Relaxed structures: P63/m Nb3Se4(11-20) on R-3m PtTe(0001)

2 cells of Nb3Se4(11-20) on 9 of PtTe(0001), with [0001] along [10-10]; the film is strained by +2.2% and −1.2% in the plane and +0.0% along its normal. The learned potential PET-MAD placed the film on the substrate, for up to three pairs of terminations. DFT then relaxed up to 6 Å on each side of the interface, with the rest of the substrate held and the rest of the film rigid, and the same atoms of each slab alone.

The interface (36 Nb, 36 Pt, 48 Se and 36 Te atoms), relaxed in r2SCAN+rVV10:
156
Lattice="0 6.8589 0 -17.8199 -3.4294 0 0 0 40.96" pbc="T T F"
Te -15.845 -0.003 6.592
Te -11.885 -0.003 6.592
Te -7.926 -0.003 6.592
Te -3.966 -0.003 6.592
Te -13.866 3.427 6.592
Te -9.905 3.427 6.592
Te -5.946 3.427 6.592
Te -1.986 3.427 6.592
Te -0.006 6.856 6.592
Pt -13.865 -1.146 7.826
Pt -9.905 -1.146 7.826
Pt -15.845 2.284 7.826
Pt -11.885 2.284 7.826
Pt -7.925 2.284 7.826
Pt -3.965 2.284 7.826
Pt -0.005 2.284 7.826
Pt -5.945 5.713 7.826
Pt -1.985 5.713 7.826
Pt -15.844 -2.288 9.314
Pt -11.884 -2.288 9.314
Pt -13.864 1.142 9.314
Pt -9.904 1.142 9.314
Pt -5.944 1.142 9.314
Pt -1.984 1.142 9.314
Pt -7.924 4.571 9.314
Pt -3.964 4.571 9.314
Pt -0.004 4.571 9.314
Te -15.844 0 10.567
Te -11.883 0 10.567
Te -7.924 0 10.567
Te -3.964 0 10.567
Te -0.004 0 10.567
Te -13.864 3.43 10.567
Te -9.903 3.43 10.567
Te -5.944 3.43 10.567
Te -1.984 3.43 10.567
Te -0.012 2.193 13.244
Te -1.979 5.597 13.18
Te -7.98 2.338 13.349
Te -4.035 2.279 13.303
Te -9.915 -1.124 13.399
Te -5.988 -1.134 13.38
Te -13.793 -1.04 13.38
Te -15.782 2.327 13.361
Te -11.818 2.369 13.374
Pt -2.044 1.027 14.409
Pt -17.793 1.056 14.436
Pt -15.772 -2.209 14.547
Pt -6.025 1.203 14.585
Pt -13.788 1.255 14.632
Pt -3.975 4.567 14.55
Pt -11.883 -2.242 14.69
Pt -9.9 1.163 14.654
Pt -7.948 4.584 14.672
Pt -17.8 3.378 15.812
Pt -1.974 3.279 15.888
Pt -15.757 0.098 16.038
Pt -4.07 0.052 16
Pt -7.909 0.04 16.137
Pt -11.885 0.065 16.15
Pt -5.941 3.465 16.122
Pt -9.919 3.427 16.164
Pt -13.881 3.522 16.172
Te -2.043 5.647 16.854
Te -17.677 -1.211 17.068
Te -9.896 -1.115 17.309
Te -3.916 2.293 17.34
Te -15.975 2.369 17.347
Te -5.94 -1.121 17.387
Te -11.949 2.34 17.429
Te -7.909 2.318 17.394
Te -13.828 -1.063 17.461
Se -1.33 0.532 19.255
Se -1.047 4.069 19.378
Nb -17.159 -1.387 19.991
Nb -17.134 2.556 20.088
Se -10.473 0.589 20.207
Se -10.304 4.029 20.27
Se -15.465 0.566 20.519
Nb -2.706 2.308 20.61
Nb -2.69 5.715 20.718
Se -15.261 -2.821 20.781
Se -4.586 0.583 21.103
Se -4.582 4.014 21.108
Nb -12.834 0.597 21.201
Nb -12.656 4.025 21.204
Nb -10.659 -1.091 22.125
Nb -10.662 2.281 22.132
Se -7.778 -1.117 22.259
Se -7.779 2.293 22.259
Se -0.702 2.271 22.273
Se -0.704 5.764 22.366
Nb -2.617 0.613 22.875
Nb -2.58 4.001 22.869
Se -13.102 -1.107 23.069
Se -13.106 2.301 23.068
Nb -6.279 0.586 23.511
Nb -6.293 4.017 23.505
Se -10.186 0.593 24.184
Se -4.267 2.31 24.166
Se -10.176 4.022 24.17
Se -4.257 5.724 24.17
Nb -8.142 -1.126 24.842
Nb -8.143 2.3 24.842
Se -1.367 0.619 25.279
Se -1.367 4.048 25.279
Nb -11.784 -1.117 25.556
Nb -11.784 2.312 25.556
Se -6.656 0.581 26.096
Se -6.656 4.011 26.096
Se -13.609 0.593 26.195
Nb -3.802 0.579 26.217
Se -13.609 4.023 26.195
Nb -3.802 4.008 26.217
Se -9.736 -1.109 27.185
Se -9.736 2.321 27.185
Nb -1.721 2.334 27.17
Nb -1.721 5.763 27.17
Se -16.681 -1.1 27.287
Se -16.681 2.33 27.287
Nb -11.562 0.604 27.828
Nb -11.562 4.034 27.828
Se -4.157 2.291 28.107
Se -4.157 5.72 28.107
Nb -15.203 -2.814 28.533
Nb -15.203 0.615 28.533
Se -13.16 -1.106 29.218
Se -1.259 0.611 29.246
Se -13.16 2.323 29.218
Se -1.259 4.04 29.246
Nb -17.045 -1.1 29.88
Nb -17.045 2.329 29.88
Se -10.162 0.604 30.234
Se -10.162 4.033 30.234
Nb -2.958 2.318 30.515
Nb -2.958 5.748 30.515
Se -4.899 0.602 30.977
Se -4.899 4.032 30.977
Se -15.566 -2.814 31.13
Se -15.566 0.615 31.13
Nb -12.58 0.608 31.256
Nb -12.58 4.038 31.256
Nb -10.482 -1.11 32.081
Nb -10.482 2.32 32.081
Se -1.088 2.322 32.362
Se -1.088 5.752 32.362
Nb -2.987 0.609 32.74
Nb -2.987 4.038 32.74
Se -7.986 -1.11 33.119
Se -7.986 2.319 33.119
Se -12.771 -1.106 33.174
Nb -6.056 0.606 33.201
Se -12.771 2.323 33.174
Nb -6.056 4.035 33.201
Se -4.463 2.317 34.381
Se -4.463 5.746 34.381

The strained slab of P63/m Nb3Se4(11-20) alone (36 Nb and 48 Se atoms), relaxed in r2SCAN+rVV10:
84
Lattice="0 6.8589 0 -17.8199 -3.4294 0 0 0 28.8" pbc="T T F"
Se -1.075 0.594 6.704
Se -0.971 4.024 6.812
Se -15.41 0.594 7.701
Se -10.707 0.592 7.828
Nb -17.246 -1.297 7.906
Nb -17.247 2.484 7.907
Se -10.476 4.021 7.993
Se -15.332 -2.835 8.431
Nb -2.502 2.329 8.388
Nb -2.502 5.711 8.389
Se -4.389 0.59 8.723
Se -4.417 4.019 8.736
Nb -12.949 0.593 9.047
Nb -12.74 4.022 9.062
Nb -10.778 -1.025 9.831
Nb -10.778 2.208 9.831
Se -7.783 -1.111 9.99
Se -7.783 2.286 9.99
Se -0.575 2.319 10.144
Se -0.576 5.732 10.145
Nb -2.507 0.596 10.574
Nb -2.524 4.024 10.576
Se -13.186 -1.118 10.903
Se -13.186 2.304 10.903
Nb -6.29 0.587 11.248
Nb -6.303 4.016 11.24
Se -10.207 0.592 11.912
Se -4.245 2.306 11.868
Se -10.199 4.021 11.862
Se -4.245 5.729 11.868
Nb -8.146 -1.132 12.573
Nb -8.146 2.305 12.573
Se -1.367 0.618 13.018
Se -1.367 4.048 13.018
Nb -11.784 -1.118 13.296
Nb -11.784 2.311 13.296
Se -6.656 0.581 13.836
Se -6.656 4.01 13.836
Se -13.61 0.593 13.935
Se -13.61 4.022 13.935
Nb -3.803 0.578 13.957
Nb -3.803 4.007 13.957
Se -9.736 -1.109 14.925
Se -9.736 2.32 14.925
Nb -1.722 2.333 14.91
Nb -1.722 5.763 14.91
Se -16.681 -1.1 15.027
Se -16.681 2.329 15.027
Nb -11.562 0.603 15.568
Nb -11.562 4.033 15.568
Se -4.157 2.29 15.847
Se -4.157 5.719 15.847
Nb -15.204 -2.815 16.273
Nb -15.204 0.614 16.273
Se -13.16 -1.107 16.957
Se -1.26 0.61 16.986
Se -13.16 2.323 16.957
Se -1.26 4.04 16.986
Nb -17.046 -1.101 17.62
Nb -17.046 2.328 17.62
Se -10.163 0.603 17.974
Se -10.163 4.032 17.974
Nb -2.958 2.318 18.255
Nb -2.958 5.747 18.255
Se -4.899 0.601 18.717
Se -4.899 4.031 18.717
Se -15.567 -2.815 18.869
Se -15.567 0.615 18.869
Nb -12.581 0.608 18.996
Nb -12.581 4.037 18.996
Nb -10.482 -1.111 19.821
Nb -10.482 2.319 19.821
Se -1.088 2.322 20.102
Se -1.088 5.751 20.102
Nb -2.987 0.608 20.48
Nb -2.987 4.037 20.48
Se -12.771 -1.107 20.913
Se -7.986 -1.111 20.858
Nb -6.056 0.605 20.941
Se -12.771 2.322 20.913
Se -7.986 2.319 20.858
Nb -6.056 4.035 20.941
Se -4.464 2.316 22.121
Se -4.464 5.746 22.121
